Relaxed crystal structures

Zr4Si3Sb5 (P-4m2), relaxed in r2SCAN+rVV10:
{"group": "P-4m2", "cell": {"a": 3.825, "c": 17.301}, "sites": [["Zr", "2g", 0, 0.5, 0.1214], ["Zr", "2g", 0, 0.5, 0.6281], ["Si", "1a", 0, 0, 0], ["Si", "1b", 0.5, 0.5, 0], ["Si", "1c", 0.5, 0.5, 0.5], ["Sb", "1d", 0, 0, 0.5], ["Sb", "2g", 0, 0.5, 0.3015], ["Sb", "2g", 0, 0.5, 0.8099]]}

ZrSiSb (P4/nmm), relaxed in r2SCAN+rVV10:
{"group": "P4/nmm", "origin": 2, "cell": {"a": 3.738, "c": 8.676}, "sites": [["Zr", "2c", 0.25, 0.25, 0.2437], ["Si", "2a", 0.75, 0.25, 0], ["Sb", "2c", 0.25, 0.25, 0.6079]]}

ZrSb2 (P4/nmm), relaxed in r2SCAN+rVV10:
{"group": "P4/nmm", "origin": 2, "cell": {"a": 4.119, "c": 8.605}, "sites": [["Zr", "2c", 0.25, 0.25, 0.2636], ["Sb", "2a", 0.75, 0.25, 0], ["Sb", "2c", 0.25, 0.25, 0.6173]]}

ZrSb2 (P4/nmm), relaxed in PBEsol:
{"group": "P4/nmm", "origin": 2, "cell": {"a": 4.088, "c": 8.54}, "sites": [["Zr", "2c", 0.25, 0.25, 0.2632], ["Sb", "2a", 0.75, 0.25, 0], ["Sb", "2c", 0.25, 0.25, 0.6176]]}

ZrSb2 (Pnma), relaxed in r2SCAN+rVV10:
{"group": "Pnma", "cell": {"a": 7.436, "b": 4.015, "c": 9.641}, "sites": [["Zr", "4c", 0.261, 0.25, 0.1611], ["Sb", "4c", 0.8694, 0.25, 0.0453], ["Sb", "4c", 0.9313, 0.25, 0.6472]]}

SiSb (P4/nmm), relaxed in PBEsol:
{"group": "P4/nmm", "origin": 2, "cell": {"a": 3.542, "c": 6.833}, "sites": [["Si", "2a", 0.75, 0.25, 0], ["Sb", "2c", 0.25, 0.25, 0.3569]]}

Si9Sb (I-4m2), relaxed in r2SCAN+rVV10:
{"group": "I-4m2", "cell": {"a": 3.887, "c": 28.017}, "sites": [["Sb", "2a", 0, 0, 0], ["Si", "4f", 0, 0.5, 0.0607], ["Si", "4e", 0, 0, 0.3932], ["Si", "4f", 0, 0.5, 0.6544], ["Si", "4e", 0, 0, 0.2022], ["Si", "2c", 0, 0.5, 0.25]]}

Zr2SiSb3 (P4/nmm), relaxed in r2SCAN+rVV10:
{"group": "P4/nmm", "origin": 2, "cell": {"a": 3.947, "c": 17.2}, "sites": [["Si", "2a", 0.75, 0.25, 0], ["Sb", "2b", 0.75, 0.25, 0.5], ["Zr", "2c", 0.25, 0.25, 0.1211], ["Zr", "2c", 0.25, 0.25, 0.634], ["Sb", "2c", 0.25, 0.25, 0.3008], ["Sb", "2c", 0.25, 0.25, 0.8158]]}
